Relaxed structures: P21/m V2O5(001) on I41/amd ScVO4(100)

2 cells of V2O5(001) on 1 of ScVO4(100), with [100] along [001]; the film is strained by −2.1% and −4.5% in the plane and +6.0% along its normal. The learned potential PET-MAD placed the film on the substrate, for up to three pairs of terminations. DFT then relaxed up to 6 Å on each side of the interface, with the rest of the substrate held and the rest of the film rigid, and the same atoms of each slab alone.

The strained slab of P21/m V2O5(001) alone (60 O and 24 V atoms), relaxed in r2SCAN+rVV10:
84
Lattice="6.1175 0 0 0 6.7749 0 0 0 35.84" pbc="T T F"
O 5.181 0.05 6.864
O 5.181 3.438 6.864
O 1.36 0.055 8.273
O 1.36 3.442 8.273
V 5.592 0.051 8.366
V 5.592 3.439 8.366
O 5.605 1.746 9.037
O 5.605 5.133 9.037
O 3.79 0.054 9.2
O 3.79 3.442 9.199
V 2.249 0.056 9.718
V 2.249 3.443 9.718
O 1.966 1.75 10.305
O 1.966 5.137 10.305
O 0.226 0.051 10.712
O 0.226 3.439 10.712
V 6.048 1.744 11.297
V 6.048 5.132 11.297
O 4.514 1.745 11.835
O 4.514 5.133 11.835
O 2.702 0.064 12.001
O 2.702 3.452 12.001
O 0.838 1.741 12.73
V 2.712 1.775 12.668
O 0.838 5.129 12.73
V 2.712 5.163 12.668
O 3.057 1.807 14.193
O 5.299 3.352 14.243
O 3.057 5.195 14.193
O 5.299 6.739 14.243
O 1.358 0.051 15.714
O 1.358 3.438 15.714
V 5.612 0.024 15.787
V 5.612 3.411 15.787
O 5.612 1.747 16.463
O 5.612 5.135 16.463
O 3.786 0.128 16.568
O 3.786 3.516 16.568
V 2.274 0.03 17.151
V 2.274 3.417 17.151
O 1.995 1.726 17.737
O 1.995 5.113 17.737
O 0.216 0.051 18.115
O 0.216 3.438 18.115
V 6.051 1.748 18.703
V 6.051 5.135 18.703
O 4.542 1.646 19.285
O 4.542 5.034 19.285
O 2.716 0.027 19.39
O 2.716 3.414 19.39
O 0.847 1.725 20.142
V 2.709 1.749 20.067
O 0.847 5.113 20.142
V 2.709 5.136 20.067
O 3.02 1.807 21.611
O 3.02 5.195 21.611
O 5.263 3.352 21.661
O 5.263 6.739 21.661
O 1.321 0.051 23.132
O 1.321 3.438 23.132
V 5.565 0.004 23.193
V 5.565 3.392 23.193
O 5.581 1.722 23.847
O 5.581 5.109 23.847
O 3.759 0.047 24.028
O 3.759 3.434 24.028
V 2.226 0.045 24.561
V 2.226 3.432 24.561
O 1.954 1.737 25.158
O 1.954 5.124 25.158
O 0.203 0.039 25.583
O 0.203 3.427 25.583
V 6.063 1.733 26.191
V 6.063 5.12 26.191
O 4.525 1.734 26.708
O 4.525 5.122 26.708
O 2.696 0.038 26.875
O 2.696 3.425 26.875
V 2.722 1.724 27.542
V 2.722 5.112 27.542
O 0.828 1.735 27.629
O 0.828 5.122 27.629
O 3.111 1.718 29.047
O 3.111 5.105 29.047
